Relaxed structures: Pmc21 InGaN2(100) [wurtzite (11-20)] on F-43m BN(100)

2 cells of InGaN2(100) on 10 of BN(100), with [011] along [02-1]; the film is strained by +4.8% and −2.4% in the plane and −0.3% along its normal. The learned potential PET-MAD placed the film on the substrate, for up to three pairs of terminations. DFT then relaxed up to 6 Å on each side of the interface, with the rest of the substrate held and the rest of the film rigid, and the same atoms of each slab alone.

The strained slab of Pmc21 InGaN2(100) [wurtzite (11-20)] alone (28 Ga, 28 In and 56 N atoms), relaxed in r2SCAN+rVV10:
112
Lattice="-2.5531 7.6592 0 -7.6592 -2.5531 0 0 0 35.84" pbc="T T F"
N -5.617 1.004 7.121
N -2.122 1.61 7.12
N -7.228 4.163 7.12
N -3.064 6.11 7.121
In -2.273 -0.467 7.205
In -7.379 2.086 7.205
In -4.045 2.371 7.205
In -9.151 4.924 7.205
N -6.994 -1.246 8.694
N -3.701 -1.044 8.694
Ga -5.441 -0.066 8.717
N -8.807 1.508 8.694
Ga -1.161 2.111 8.716
N -4.441 3.86 8.694
Ga -6.268 4.665 8.716
Ga -2.888 5.041 8.717
In -2.448 -0.522 10.399
N -5.603 0.985 10.415
N -2.1 1.611 10.414
In -7.554 2.031 10.399
In -4.108 2.544 10.401
N -7.207 4.164 10.414
In -9.214 5.097 10.401
N -3.05 6.091 10.415
N -6.991 -1.253 12.061
N -3.692 -1.043 12.06
Ga -5.434 -0.074 12.061
N -8.798 1.51 12.06
Ga -1.155 2.112 12.06
N -4.438 3.853 12.061
Ga -6.261 4.665 12.06
Ga -2.881 5.032 12.061
In -2.447 -0.521 13.726
N -5.604 0.986 13.726
N -2.105 1.608 13.726
In -7.553 2.033 13.726
In -4.113 2.543 13.727
N -7.211 4.161 13.726
In -9.219 5.097 13.727
N -3.051 6.092 13.726
N -6.991 -1.253 15.392
N -3.692 -1.043 15.392
Ga -5.434 -0.074 15.393
N -8.798 1.51 15.392
Ga -1.155 2.112 15.392
N -4.438 3.853 15.392
Ga -6.261 4.665 15.392
Ga -2.881 5.032 15.393
In -2.447 -0.521 17.057
N -5.604 0.986 17.058
N -2.105 1.608 17.057
In -7.553 2.033 17.057
In -4.113 2.543 17.058
N -7.211 4.161 17.057
In -9.219 5.097 17.058
N -3.051 6.092 17.058
N -6.991 -1.253 18.724
N -3.692 -1.043 18.723
Ga -5.434 -0.074 18.724
N -8.798 1.51 18.723
Ga -1.155 2.112 18.723
N -4.438 3.853 18.724
Ga -6.261 4.665 18.723
Ga -2.881 5.032 18.724
In -2.447 -0.521 20.389
N -5.604 0.986 20.389
N -2.105 1.608 20.389
In -7.553 2.033 20.389
In -4.113 2.543 20.39
N -7.211 4.161 20.389
In -9.219 5.097 20.39
N -3.051 6.092 20.389
N -6.991 -1.253 22.055
N -3.692 -1.043 22.054
Ga -5.434 -0.074 22.055
N -8.798 1.51 22.054
Ga -1.155 2.112 22.055
N -4.438 3.853 22.055
Ga -6.261 4.665 22.055
Ga -2.881 5.032 22.055
In -2.447 -0.521 23.72
N -5.604 0.986 23.721
N -2.105 1.608 23.72
In -7.553 2.033 23.72
In -4.113 2.543 23.721
N -7.211 4.161 23.72
In -9.219 5.097 23.721
N -3.051 6.092 23.721
N -6.995 -1.271 25.398
N -3.682 -1.03 25.397
Ga -5.44 -0.086 25.353
N -8.788 1.523 25.397
Ga -1.146 2.122 25.351
N -4.442 3.835 25.398
Ga -6.252 4.675 25.351
Ga -2.887 5.02 25.353
N -5.628 0.998 27.018
N -2.127 1.622 27.02
N -7.233 4.176 27.02
N -3.075 6.104 27.018
In -2.458 -0.476 27.122
In -7.564 2.077 27.122
In -4.152 2.522 27.123
In -9.258 5.075 27.123
Ga -5.455 -0.314 28.429
Ga -0.971 2.271 28.428
Ga -6.077 4.824 28.428
Ga -2.902 4.793 28.429
N -7.056 -1.205 28.729
N -3.773 -1.02 28.727
N -8.879 1.533 28.727
N -4.503 3.901 28.729

The interface (80 B, 28 Ga, 28 In and 136 N atoms), relaxed in r2SCAN+rVV10:
272
Lattice="-2.5531 7.6592 0 -7.6592 -2.5531 0 0 0 50.4" pbc="T T F"
B -5.109 0.002 6.973
B -0.003 0.002 6.973
B -7.662 2.555 6.973
B -2.556 2.555 6.973
B -5.109 5.108 6.973
N -7.661 -1.284 7.356
N -5.107 -1.267 7.353
N -7.66 1.286 7.353
N -5.107 1.27 7.356
N -2.554 1.286 7.353
N -7.661 3.823 7.356
N -5.107 3.839 7.353
N -2.554 3.823 7.356
N -5.107 6.376 7.356
N -2.554 6.392 7.353
B -6.383 -1.276 8.261
B -3.828 -1.276 8.261
B -6.382 1.277 8.261
B -3.83 1.277 8.261
B -1.276 1.277 8.261
B -8.935 3.831 8.261
B -6.383 3.83 8.261
B -3.828 3.83 8.261
B -1.277 3.83 8.261
B -3.83 6.383 8.261
N -6.395 0 9.168
N -3.817 0 9.168
N -1.289 0 9.168
N -8.948 2.553 9.168
N -6.37 2.553 9.168
N -3.842 2.553 9.168
N -1.264 2.553 9.168
N -8.923 5.106 9.168
N -6.395 5.106 9.168
N -3.817 5.106 9.168
B -7.658 0.001 10.075
B -5.106 0 10.075
B -2.552 0.001 10.075
B 0 0 10.075
B -7.659 2.553 10.075
B -5.105 2.554 10.075
B -2.553 2.553 10.075
B -7.658 5.107 10.075
B -5.106 5.106 10.075
B -2.552 5.107 10.075
N -7.659 -1.276 10.965
N -5.106 -1.276 10.965
N -7.659 1.276 10.965
N -5.106 1.277 10.965
N -2.553 1.276 10.965
N -7.659 3.83 10.965
N -5.106 3.83 10.965
N -2.553 3.83 10.965
N -5.106 6.383 10.965
N -2.553 6.383 10.965
B -6.383 -1.276 11.867
B -3.83 -1.276 11.867
B -6.383 1.276 11.867
B -3.83 1.276 11.867
B -1.276 1.277 11.867
B -8.936 3.83 11.867
B -6.383 3.83 11.867
B -3.83 3.83 11.867
B -1.276 3.83 11.867
B -3.83 6.383 11.867
N -6.383 0 12.77
N -3.83 0 12.77
N -1.276 0 12.77
N -8.936 2.553 12.77
N -6.383 2.553 12.77
N -3.83 2.553 12.77
N -1.276 2.553 12.77
N -8.936 5.106 12.77
N -6.383 5.106 12.77
N -3.83 5.106 12.77
B -7.659 0 13.673
B -5.106 0 13.673
B -2.553 0 13.673
B 0 0 13.673
B -7.659 2.553 13.673
B -5.106 2.553 13.673
B -2.553 2.553 13.673
B -7.659 5.106 13.673
B -5.106 5.106 13.673
B -2.553 5.106 13.673
N -7.659 -1.276 14.575
N -5.106 -1.276 14.575
N -7.659 1.276 14.575
N -5.106 1.277 14.575
N -2.553 1.276 14.575
N -7.659 3.83 14.575
N -5.106 3.83 14.575
N -2.553 3.83 14.575
N -5.106 6.383 14.575
N -2.553 6.383 14.575
B -6.383 -1.276 15.478
B -3.83 -1.276 15.478
B -6.383 1.276 15.478
B -3.83 1.276 15.478
B -1.276 1.277 15.478
B -8.936 3.83 15.478
B -6.383 3.83 15.478
B -3.83 3.83 15.478
B -1.276 3.83 15.478
B -3.83 6.383 15.478
N -6.383 0 16.381
N -3.83 0 16.381
N -1.276 0 16.381
N -8.936 2.553 16.381
N -6.383 2.553 16.381
N -3.83 2.553 16.381
N -1.276 2.553 16.381
N -8.936 5.106 16.381
N -6.383 5.106 16.381
N -3.83 5.106 16.381
B -7.664 -0.005 17.276
B -5.101 -0.004 17.282
B -2.555 -0.003 17.278
B -7.67 2.556 17.277
B -5.101 2.555 17.28
B -2.559 2.556 17.286
B -10.202 5.099 17.28
B -7.659 5.112 17.288
B -5.103 5.112 17.279
B -2.554 5.106 17.295
N -7.635 -1.299 18.179
N -5.088 -1.261 18.186
N -7.694 1.286 18.177
N -5.11 1.264 18.188
N -2.566 1.3 18.181
N -7.672 3.822 18.189
N -5.107 3.825 18.171
N -2.575 3.817 18.203
N -5.101 6.384 18.156
N -2.534 6.389 18.2
B -1.268 1.241 19.044
B -6.412 1.28 19.032
B -6.32 -1.312 19.102
B -3.845 1.259 19.133
B -8.928 3.831 19.131
B -6.361 3.844 19.066
B -3.873 3.855 19.134
B -1.34 3.852 19.114
B -6.33 6.397 19.117
B -3.852 6.4 19.082
N -1.264 0.005 19.93
N -6.425 2.536 19.905
N -6.319 5.122 19.927
N -3.831 5.116 19.948
N -6.405 -0.023 19.973
N -3.739 0.009 20.013
N -1.296 2.559 19.979
N -9.038 2.512 20.121
N -3.961 2.574 20.092
N -8.788 5.124 20.065
B -7.679 -0.07 20.313
B -2.473 0.341 20.599
B -5.275 2.262 20.668
B -7.438 4.901 20.684
B -2.697 5.324 20.72
Ga -7.563 2.342 21.568
N -2.332 0.923 21.979
N -5.487 1.746 22.002
N -7.519 4.226 21.97
Ga -9.325 4.966 21.952
N -2.86 6.049 21.997
Ga -3.608 2.33 22.056
Ga -4.628 6.649 22.259
In -5.142 -0.038 23.217
N -8.157 1.465 23.349
In -0.944 1.914 23.386
In -5.988 4.234 23.43
N -6.679 -1.564 23.49
N -3.915 3.44 23.602
In -2.397 4.886 23.693
N -5.806 6.385 23.667
N -5.417 1.102 25.077
N -2.127 1.353 25.107
Ga -7.222 1.916 25.108
N -7.26 3.863 25.127
Ga -8.959 4.933 25.128
Ga -2.174 -0.595 25.182
Ga -3.872 2.283 25.184
N -2.874 6.33 25.165
N -6.603 -1.721 26.794
In -5.112 -0.163 26.794
N -8.21 1.454 26.793
In -0.893 1.879 26.793
N -4.05 3.385 26.794
In -5.999 4.432 26.793
In -2.559 4.943 26.794
N -5.657 6.56 26.793
Ga -2.154 -0.595 28.459
N -5.437 1.146 28.46
N -2.138 1.356 28.459
Ga -7.26 1.959 28.459
Ga -3.88 2.325 28.46
N -7.244 3.909 28.459
Ga -8.986 4.878 28.46
N -2.884 6.252 28.46
N -6.603 -1.721 30.125
In -5.112 -0.163 30.126
N -8.21 1.454 30.125
In -0.893 1.879 30.125
N -4.05 3.385 30.125
In -5.999 4.432 30.125
In -2.559 4.943 30.126
N -5.657 6.56 30.125
Ga -2.154 -0.595 31.791
N -5.437 1.146 31.791
N -2.138 1.356 31.791
Ga -7.26 1.959 31.791
Ga -3.88 2.325 31.792
N -7.244 3.909 31.791
Ga -8.986 4.878 31.792
N -2.884 6.252 31.791
N -6.603 -1.721 33.457
In -5.112 -0.163 33.457
N -8.21 1.454 33.456
In -0.893 1.879 33.456
N -4.05 3.385 33.457
In -5.999 4.432 33.456
In -2.559 4.943 33.457
N -5.657 6.56 33.456
Ga -2.154 -0.595 35.122
N -5.437 1.146 35.123
N -2.138 1.356 35.122
Ga -7.26 1.959 35.122
Ga -3.88 2.325 35.123
N -7.244 3.909 35.122
Ga -8.986 4.878 35.123
N -2.884 6.252 35.123
N -6.603 -1.721 36.788
In -5.112 -0.163 36.789
N -8.21 1.454 36.788
In -0.893 1.879 36.788
N -4.05 3.385 36.788
In -5.999 4.432 36.788
In -2.559 4.943 36.789
N -5.657 6.56 36.788
Ga -2.154 -0.595 38.453
N -5.437 1.146 38.454
N -2.138 1.356 38.453
Ga -7.26 1.959 38.453
Ga -3.88 2.325 38.454
N -7.244 3.909 38.453
Ga -8.986 4.878 38.454
N -2.884 6.252 38.454
N -6.601 -1.728 40.109
In -5.108 -0.167 40.106
N -8.2 1.459 40.11
In -0.891 1.881 40.105
N -4.048 3.378 40.109
In -5.997 4.434 40.105
In -2.555 4.939 40.106
N -5.647 6.565 40.11
Ga -2.158 -0.591 41.803
N -5.439 1.147 41.817
N -2.142 1.358 41.817
Ga -7.264 1.962 41.803
Ga -3.888 2.329 41.804
N -7.248 3.911 41.817
Ga -8.994 4.882 41.804
N -2.886 6.253 41.817
In -5.049 -0.357 43.29
In -0.708 1.947 43.29
In -5.814 4.5 43.29
In -2.496 4.75 43.29
N -6.627 -1.71 43.401
N -8.227 1.469 43.401
N -4.074 3.396 43.401
N -5.674 6.575 43.401

The strained slab of Pmc21 InGaN2(100) [wurtzite (11-20)] alone (28 Ga, 28 In and 56 N atoms), relaxed in r2SCAN+rVV10:
112
Lattice="-2.5531 7.6592 0 -7.6592 -2.5531 0 0 0 35.84" pbc="T T F"
N -5.496 1.206 7.116
N -2.212 1.392 7.116
N -7.318 3.945 7.116
N -2.943 6.312 7.116
Ga -1.962 -0.423 7.417
Ga -7.068 2.13 7.417
Ga -3.894 2.095 7.417
Ga -9 4.648 7.417
In -5.147 -0.171 8.72
In -0.901 1.938 8.72
In -6.007 4.491 8.72
In -2.593 4.935 8.72
N -6.634 -1.688 8.825
N -8.239 1.486 8.825
N -4.081 3.418 8.825
N -5.685 6.592 8.825
N -5.446 1.147 10.444
N -2.133 1.387 10.444
N -7.239 3.94 10.444
N -2.893 6.253 10.444
Ga -2.149 -0.565 10.487
Ga -7.255 1.988 10.487
Ga -3.891 2.329 10.487
Ga -8.997 4.882 10.487
N -6.608 -1.702 12.121
In -5.118 -0.145 12.121
N -8.216 1.473 12.12
In -0.899 1.898 12.12
N -4.055 3.404 12.121
In -6.005 4.451 12.12
In -2.565 4.962 12.121
N -5.662 6.579 12.12
Ga -2.16 -0.576 13.786
N -5.442 1.165 13.787
N -2.143 1.375 13.786
Ga -7.266 1.977 13.786
Ga -3.885 2.344 13.787
N -7.249 3.928 13.786
Ga -8.991 4.897 13.787
N -2.889 6.271 13.787
N -6.608 -1.702 15.452
In -5.118 -0.145 15.452
N -8.216 1.473 15.451
In -0.899 1.898 15.451
N -4.055 3.404 15.452
In -6.005 4.451 15.451
In -2.565 4.962 15.452
N -5.662 6.579 15.451
Ga -2.16 -0.576 17.117
N -5.442 1.165 17.118
N -2.143 1.375 17.117
Ga -7.266 1.977 17.117
Ga -3.885 2.344 17.118
N -7.249 3.928 17.117
Ga -8.991 4.897 17.118
N -2.889 6.271 17.118
N -6.608 -1.702 18.783
In -5.118 -0.145 18.784
N -8.216 1.473 18.783
In -0.899 1.898 18.783
N -4.055 3.404 18.783
In -6.005 4.451 18.783
In -2.565 4.962 18.784
N -5.662 6.579 18.783
Ga -2.16 -0.576 20.449
N -5.442 1.165 20.449
N -2.143 1.375 20.449
Ga -7.266 1.977 20.449
Ga -3.885 2.344 20.449
N -7.249 3.928 20.449
Ga -8.991 4.897 20.449
N -2.889 6.271 20.449
N -6.608 -1.702 22.115
In -5.118 -0.145 22.115
N -8.216 1.473 22.114
In -0.899 1.898 22.114
N -4.055 3.404 22.115
In -6.005 4.451 22.114
In -2.565 4.962 22.115
N -5.662 6.579 22.114
Ga -2.16 -0.576 23.78
N -5.442 1.165 23.781
N -2.143 1.375 23.78
Ga -7.266 1.977 23.78
Ga -3.885 2.344 23.781
N -7.249 3.928 23.78
Ga -8.991 4.897 23.781
N -2.889 6.271 23.781
N -6.607 -1.709 25.436
In -5.114 -0.148 25.433
N -8.206 1.478 25.436
In -0.896 1.9 25.432
N -4.053 3.397 25.436
In -6.002 4.453 25.432
In -2.561 4.958 25.433
N -5.653 6.584 25.436
Ga -2.163 -0.573 27.129
N -5.444 1.166 27.144
N -2.148 1.377 27.143
Ga -7.269 1.98 27.129
Ga -3.894 2.348 27.131
N -7.254 3.93 27.143
Ga -9 4.901 27.131
N -2.891 6.272 27.144
In -5.055 -0.338 28.616
In -0.714 1.966 28.616
In -5.82 4.519 28.616
In -2.501 4.768 28.616
N -6.633 -1.691 28.728
N -8.233 1.488 28.727
N -4.08 3.415 28.728
N -5.68 6.594 28.727
